Relaxed structures: I4/mmm Sr4As2O(001) on Fd-3m Si(111)

5 cells of Sr4As2O(001) on 9 of Si(111), with [1-10] along [1-21]; the film is strained by +1.0% and −2.8% in the plane and +0.6% along its normal. The learned potential PET-MAD placed the film on the substrate, for up to three pairs of terminations. DFT then relaxed up to 6 Å on each side of the interface, with the rest of the substrate held and the rest of the film rigid, and the same atoms of each slab alone.

The interface (30 As, 9 H, 15 O, 144 Si and 60 Sr atoms), relaxed in r2SCAN+rVV10:
258
Lattice="0 6.6516 0 -17.2813 -3.3258 0 0 0 61.44" pbc="T T F"
H -17.27 -3.32 6.529
H -15.35 0.006 6.529
H -11.509 0.006 6.529
H -7.669 0.006 6.529
H -3.829 0.006 6.529
H -13.43 3.332 6.529
H -9.589 3.332 6.529
H -5.749 3.332 6.529
H -1.909 3.332 6.529
Si -17.273 -3.322 8.023
Si -15.352 0.004 8.023
Si -11.512 0.004 8.023
Si -7.672 0.004 8.023
Si -3.832 0.004 8.023
Si -13.432 3.33 8.023
Si -9.592 3.33 8.023
Si -5.752 3.33 8.023
Si -1.911 3.33 8.023
Si -15.354 -2.215 8.779
Si -11.513 -2.215 8.779
Si -17.274 1.111 8.779
Si -13.433 1.111 8.779
Si -9.593 1.111 8.779
Si -5.753 1.111 8.779
Si -1.912 1.111 8.779
Si -7.673 4.437 8.779
Si -3.833 4.437 8.779
Si -15.352 -2.214 11.128
Si -11.512 -2.214 11.128
Si -17.272 1.112 11.128
Si -13.432 1.112 11.128
Si -9.591 1.112 11.128
Si -5.751 1.112 11.128
Si -1.911 1.112 11.128
Si -7.671 4.438 11.128
Si -3.831 4.438 11.128
Si -17.272 -1.106 11.908
Si -13.431 -1.106 11.908
Si -9.591 -1.106 11.908
Si -5.751 -1.106 11.908
Si -15.352 2.22 11.908
Si -11.511 2.22 11.908
Si -7.671 2.22 11.908
Si -3.831 2.22 11.908
Si -1.911 5.546 11.908
Si -13.441 -1.109 14.255
Si -9.601 -1.109 14.255
Si -5.76 -1.109 14.255
Si -15.361 2.217 14.255
Si -11.521 2.217 14.255
Si -7.681 2.217 14.255
Si -3.84 2.217 14.255
Si 0 2.217 14.255
Si -1.92 5.543 14.255
Si -15.361 0 15.038
Si -11.521 0 15.038
Si -7.681 0 15.038
Si -3.84 0 15.038
Si 0 0 15.038
Si -13.441 3.326 15.038
Si -9.601 3.326 15.038
Si -5.76 3.326 15.038
Si -1.92 3.326 15.038
Si -15.361 0 17.39
Si -11.521 0 17.39
Si -7.681 0 17.39
Si -3.84 0 17.39
Si 0 0 17.39
Si -13.441 3.326 17.39
Si -9.601 3.326 17.39
Si -5.76 3.326 17.39
Si -1.92 3.326 17.39
Si -15.361 -2.217 18.174
Si -11.521 -2.217 18.174
Si -13.441 1.109 18.174
Si -9.601 1.109 18.174
Si -5.76 1.109 18.174
Si -1.92 1.109 18.174
Si -7.681 4.434 18.174
Si -3.84 4.434 18.174
Si 0 4.434 18.174
Si -15.361 -2.217 20.526
Si -11.521 -2.217 20.526
Si -13.441 1.109 20.526
Si -9.601 1.109 20.526
Si -5.76 1.109 20.526
Si -1.92 1.109 20.526
Si -7.681 4.434 20.526
Si -3.84 4.434 20.526
Si 0 4.434 20.526
Si -13.441 -1.109 21.31
Si -9.601 -1.109 21.31
Si -5.76 -1.109 21.31
Si -15.361 2.217 21.31
Si -11.521 2.217 21.31
Si -7.681 2.217 21.31
Si -3.84 2.217 21.31
Si 0 2.217 21.31
Si -1.92 5.543 21.31
Si -13.441 -1.109 23.661
Si -9.601 -1.109 23.661
Si -5.76 -1.109 23.661
Si -15.361 2.217 23.661
Si -11.521 2.217 23.661
Si -7.681 2.217 23.661
Si -3.84 2.217 23.661
Si 0 2.217 23.661
Si -1.92 5.543 23.661
Si -15.361 0 24.445
Si -11.521 0 24.445
Si -7.681 0 24.445
Si -3.84 0 24.445
Si 0 0 24.445
Si -13.441 3.326 24.445
Si -9.601 3.326 24.445
Si -5.76 3.326 24.445
Si -1.92 3.326 24.445
Si -15.337 -0.014 26.792
Si -11.535 0.042 26.823
Si -7.683 -0.006 26.792
Si -3.897 -0.002 26.803
Si -17.231 3.323 26.802
Si -13.446 3.32 26.792
Si -5.793 3.313 26.792
Si -9.594 3.366 26.824
Si -1.923 3.37 26.806
Si -1.923 1.103 27.395
Si -11.558 -2.188 27.546
Si -9.571 1.136 27.548
Si -15.311 -2.207 27.64
Si -17.231 1.1 27.578
Si -13.478 1.126 27.644
Si -5.819 1.12 27.64
Si -3.898 4.426 27.578
Si -7.652 4.451 27.645
Si -1.926 0.978 29.677
Si -17.232 0.968 29.931
Si -9.565 1.007 29.874
Si -11.568 4.336 29.871
Si -3.901 4.295 29.931
Si -15.343 -2.196 30.035
Si -13.427 1.142 30.035
Si -5.79 1.129 30.036
Si -7.708 4.47 30.037
Si -1.925 5.385 30.259
Si -9.732 -1.192 30.639
Si -11.404 2.136 30.628
Si -3.732 2.058 30.627
Si -0.119 2.058 30.627
Si -13.312 -1.052 30.895
Si -5.684 -1.066 30.913
Si -15.449 2.26 30.913
Si -7.822 2.275 30.896
Sr -1.926 0.018 32.852
Sr -15.95 -0.448 33.002
Sr -8.286 -0.407 32.953
Sr -12.845 2.904 32.952
Sr -5.184 2.88 33.002
As -12.743 -0.594 33.376
As -5.238 -0.578 33.422
As -15.895 2.747 33.422
As -8.392 2.737 33.38
As -1.926 2.932 33.815
Sr -10.588 4.491 35.425
O -8.828 -0.526 35.532
Sr -10.542 1.166 35.468
O -12.303 2.8 35.531
Sr -14.088 -2.203 35.801
Sr -14.044 1.105 35.768
Sr -7.041 1.122 35.8
Sr -3.602 1.202 35.845
Sr -0.247 1.2 35.845
Sr -7.09 4.431 35.77
Sr -3.618 4.518 35.778
Sr -0.234 4.517 35.779
O -15.772 -0.511 35.934
O -5.361 2.816 35.934
O -1.926 6.18 36.054
As -12.293 -0.512 37.953
As -5.381 -0.512 37.953
As -15.749 2.814 37.953
As -8.837 2.814 37.953
As -1.924 2.814 37.953
Sr -15.752 -0.511 38.56
Sr -8.839 -0.511 38.56
Sr -12.296 2.814 38.56
Sr -5.383 2.815 38.56
Sr -1.927 6.14 38.56
Sr -12.297 -0.512 41.075
Sr -5.384 -0.512 41.075
Sr -15.753 2.814 41.075
Sr -8.841 2.814 41.075
Sr -1.928 2.814 41.075
As -15.754 -0.513 41.684
As -8.841 -0.513 41.684
As -12.297 2.813 41.684
As -5.385 2.813 41.684
As -1.928 6.139 41.684
Sr -14.023 -2.175 43.918
O -12.295 -0.51 43.917
O -5.383 -0.51 43.917
Sr -14.024 1.151 43.917
Sr -10.567 1.151 43.918
Sr -7.112 1.151 43.917
Sr -3.654 1.151 43.918
Sr -0.199 1.151 43.917
O -15.752 2.815 43.917
O -8.839 2.815 43.917
O -1.927 2.815 43.917
Sr -10.568 4.477 43.917
Sr -7.11 4.477 43.918
Sr -3.655 4.477 43.917
Sr -0.198 4.477 43.918
As -15.749 -0.512 46.153
As -8.837 -0.512 46.153
As -12.293 2.814 46.153
As -5.381 2.814 46.153
As -1.924 6.139 46.153
Sr -12.296 -0.511 46.76
Sr -5.383 -0.511 46.76
Sr -15.752 2.815 46.76
Sr -8.839 2.814 46.76
Sr -1.927 2.814 46.76
Sr -15.753 -0.512 49.275
Sr -8.841 -0.512 49.275
Sr -12.297 2.814 49.275
Sr -5.384 2.814 49.275
Sr -1.928 6.14 49.275
As -12.297 -0.513 49.884
As -5.385 -0.513 49.884
As -15.754 2.813 49.884
As -8.841 2.813 49.884
As -1.928 2.813 49.884
Sr -14.027 -2.177 52.155
Sr -14.024 1.149 52.155
Sr -10.57 1.149 52.155
Sr -7.111 1.149 52.155
Sr -3.658 1.149 52.155
Sr -0.199 1.149 52.155
Sr -10.568 4.475 52.155
Sr -7.114 4.474 52.155
Sr -3.655 4.475 52.155
Sr -0.202 4.474 52.155
O -15.752 -0.514 52.287
O -8.839 -0.513 52.287
O -12.296 2.812 52.287
O -5.383 2.812 52.287
O -1.927 6.138 52.287
As -12.294 -0.518 54.365
As -5.381 -0.518 54.365
As -15.75 2.808 54.365
As -8.838 2.808 54.365
As -1.925 2.808 54.365
Sr -15.753 -0.506 54.903
Sr -8.841 -0.506 54.903
Sr -12.297 2.82 54.903
Sr -5.384 2.82 54.903
Sr -1.928 6.146 54.903

The strained slab of I4/mmm Sr4As2O(001) alone (30 As, 15 O and 60 Sr atoms), relaxed in r2SCAN+rVV10:
105
Lattice="0 6.6516 0 -17.2813 -3.3258 0 0 0 35.84" pbc="T T F"
Sr -15.758 -0.525 6.956
Sr -8.845 -0.526 6.956
Sr -12.295 2.801 6.956
Sr -5.384 2.802 6.956
Sr -1.929 6.125 6.957
As -12.297 -0.527 7.469
As -5.384 -0.527 7.47
As -15.757 2.799 7.47
As -8.843 2.8 7.469
As -1.929 2.8 7.47
O -15.755 -0.526 9.543
O -8.843 -0.526 9.542
O -12.299 2.8 9.541
O -5.386 2.8 9.543
O -1.93 6.126 9.547
Sr -14.033 -2.195 9.677
Sr -14.021 1.131 9.677
Sr -10.567 1.14 9.679
Sr -7.113 1.135 9.677
Sr -3.661 1.134 9.679
Sr -0.206 1.141 9.68
Sr -10.574 4.466 9.679
Sr -7.115 4.462 9.678
Sr -3.655 4.46 9.68
Sr -0.197 4.467 9.681
As -12.299 -0.526 11.956
As -5.386 -0.526 11.956
As -15.755 2.799 11.956
As -8.843 2.799 11.956
As -1.93 2.799 11.956
Sr -15.758 -0.525 12.563
Sr -8.845 -0.525 12.563
Sr -12.302 2.8 12.563
Sr -5.389 2.8 12.563
Sr -1.933 6.126 12.563
Sr -12.303 -0.526 15.079
Sr -5.39 -0.526 15.079
Sr -15.759 2.8 15.079
Sr -8.846 2.8 15.079
Sr -1.934 2.8 15.079
As -15.759 -0.527 15.687
As -8.847 -0.527 15.687
As -12.303 2.799 15.687
As -5.391 2.799 15.687
As -1.934 6.124 15.687
Sr -14.029 -2.189 17.922
O -12.301 -0.525 17.92
O -5.389 -0.525 17.92
Sr -14.03 1.137 17.921
Sr -10.572 1.137 17.922
Sr -7.117 1.137 17.921
Sr -3.66 1.137 17.922
Sr -0.205 1.137 17.921
O -15.757 2.801 17.92
O -8.845 2.801 17.92
O -1.932 2.801 17.92
Sr -10.574 4.463 17.921
Sr -7.116 4.463 17.922
Sr -3.661 4.463 17.921
Sr -0.204 4.463 17.922
As -15.755 -0.526 20.156
As -8.843 -0.526 20.156
As -12.299 2.799 20.156
As -5.386 2.799 20.156
As -1.93 6.125 20.156
Sr -12.302 -0.525 20.763
Sr -5.389 -0.525 20.763
Sr -15.758 2.8 20.763
Sr -8.845 2.8 20.763
Sr -1.933 2.8 20.763
Sr -15.759 -0.526 23.279
Sr -8.846 -0.526 23.279
Sr -12.303 2.8 23.279
Sr -5.39 2.8 23.279
Sr -1.934 6.126 23.279
As -12.303 -0.527 23.887
As -5.391 -0.527 23.887
As -15.759 2.799 23.887
As -8.847 2.799 23.887
As -1.934 2.799 23.887
Sr -14.033 -2.191 26.159
Sr -14.03 1.135 26.159
Sr -10.576 1.134 26.159
Sr -7.117 1.135 26.159
Sr -3.664 1.134 26.159
Sr -0.205 1.135 26.159
Sr -10.573 4.461 26.159
Sr -7.12 4.46 26.159
Sr -3.661 4.461 26.159
Sr -0.207 4.46 26.159
O -15.758 -0.528 26.291
O -8.845 -0.528 26.291
O -12.302 2.798 26.291
O -5.389 2.798 26.291
O -1.933 6.124 26.291
As -12.3 -0.532 28.369
As -5.387 -0.532 28.369
As -15.756 2.794 28.369
As -8.844 2.794 28.369
As -1.931 2.794 28.369
Sr -15.759 -0.52 28.906
Sr -8.847 -0.52 28.906
Sr -12.303 2.806 28.906
Sr -5.39 2.806 28.906
Sr -1.934 6.132 28.906
